Relaxed structures from a DFT study of the aqueous cleavage of the Ge-O bond of Ge(OH)3-OH by HF2⁻; 3 further explicit waters

They can include metastable forms and fragments. Learned potentials proposed many of the starting structures.

The reactants' complex (2 F, 1 Ge, 11 H and 7 O atoms, charge -1, singlet), relaxed in B3LYP-D4 in a continuum of water:
21
pbc="F F F"
O 1.623 0.581 0.403
Ge 0.645 -0.897 0.242
O 0.568 -1.756 1.773
O -1.012 -0.484 -0.281
O 1.4 -2.053 -0.877
F 2.51 -0.624 -2.945
F 1.88 1.442 -2.131
O -0.785 1.346 -2.257
O -2.727 0.342 1.683
O -0.975 -0.498 3.597
H 1.764 0.999 -0.483
H 0.024 -1.284 2.462
H -0.993 0.174 -1.031
H 1.805 -1.602 -1.653
H 2.238 0.342 -2.598
H -1.037 1.001 -3.128
H 0.2 1.428 -2.287
H -2.825 1.304 1.611
H -2.135 0.087 0.931
H -1.651 -0.11 2.984
H -0.516 0.263 3.983

The products' complex (2 F, 1 Ge, 11 H and 7 O atoms, charge -1, singlet), relaxed in B3LYP-D4 in a continuum of water:
21
pbc="F F F"
O 1.312 -1.683 -0.23
Ge -0.44 -1.508 -0.652
O -1.425 -0.275 0.201
O -1.187 -2.531 -1.93
O 1.29 1.988 -1.156
F 0.068 -0.315 -1.994
F -0.892 -2.752 0.658
O -1.381 2.364 -0.596
O -0.33 0.638 2.556
O 2.095 0.651 1.152
H 1.406 -2.379 0.44
H -0.414 2.387 -0.802
H -1.574 -3.321 -1.522
H 0.972 1.172 -1.596
H 1.635 1.647 -0.297
H -1.422 0.617 -0.228
H -1.819 2.59 -1.431
H -0.36 -0.049 3.239
H -0.782 0.24 1.772
H 1.94 -0.193 0.672
H 1.309 0.712 1.743

An intermediate (2 F, 1 Ge, 11 H and 7 O atoms, charge -1, singlet), relaxed in B3LYP-D4 in a continuum of water:
21
pbc="F F F"
O 0.807 2.573 -0.685
Ge -0.742 1.726 -0.334
O -1.768 2.199 1.066
O -1.179 0.299 -1.297
O 0.334 0.719 1.018
F -1.673 2.845 -1.486
F -1.003 -2.123 -0.356
O 1.451 -2.752 -0.76
O 2.494 -0.398 0.038
O -0.945 -1.319 2.058
H 0.657 3.244 -1.369
H -2.489 2.771 0.758
H -1.05 -0.594 -0.869
H -0.172 -0.019 1.489
H 1.559 -2.947 -1.702
H 2.171 -1.27 -0.32
H 0.476 -2.545 -0.639
H 2.79 0.105 -0.736
H 1.172 0.302 0.637
H -1.047 -1.723 1.142
H -1.843 -1.096 2.348

An intermediate (2 F, 1 Ge, 11 H and 7 O atoms, charge -1, singlet), relaxed in B3LYP-D4 in a continuum of water:
21
pbc="F F F"
O 1.151 1.028 -1.263
Ge 1.345 -0.572 -0.429
O 2.902 -1.018 0.362
O 0.759 0.131 1.198
O -0.022 -1.767 -0.5
F 0.876 -1.205 3.186
F 1.992 -1.29 -2.059
O -1.754 1.237 1.149
O -0.986 2.715 -1.068
O -2.625 -1.145 0.03
H 1.416 0.94 -2.193
H 3.474 -1.46 -0.285
H 0.827 -0.641 2.321
H -0.143 0.54 1.166
H -1.692 -1.42 -0.153
H -1.602 1.831 0.378
H -2.19 0.437 0.771
H -0.646 3.593 -0.837
H -0.183 2.143 -1.155
H -2.95 -1.777 0.688
H 0.053 -2.3 -1.307
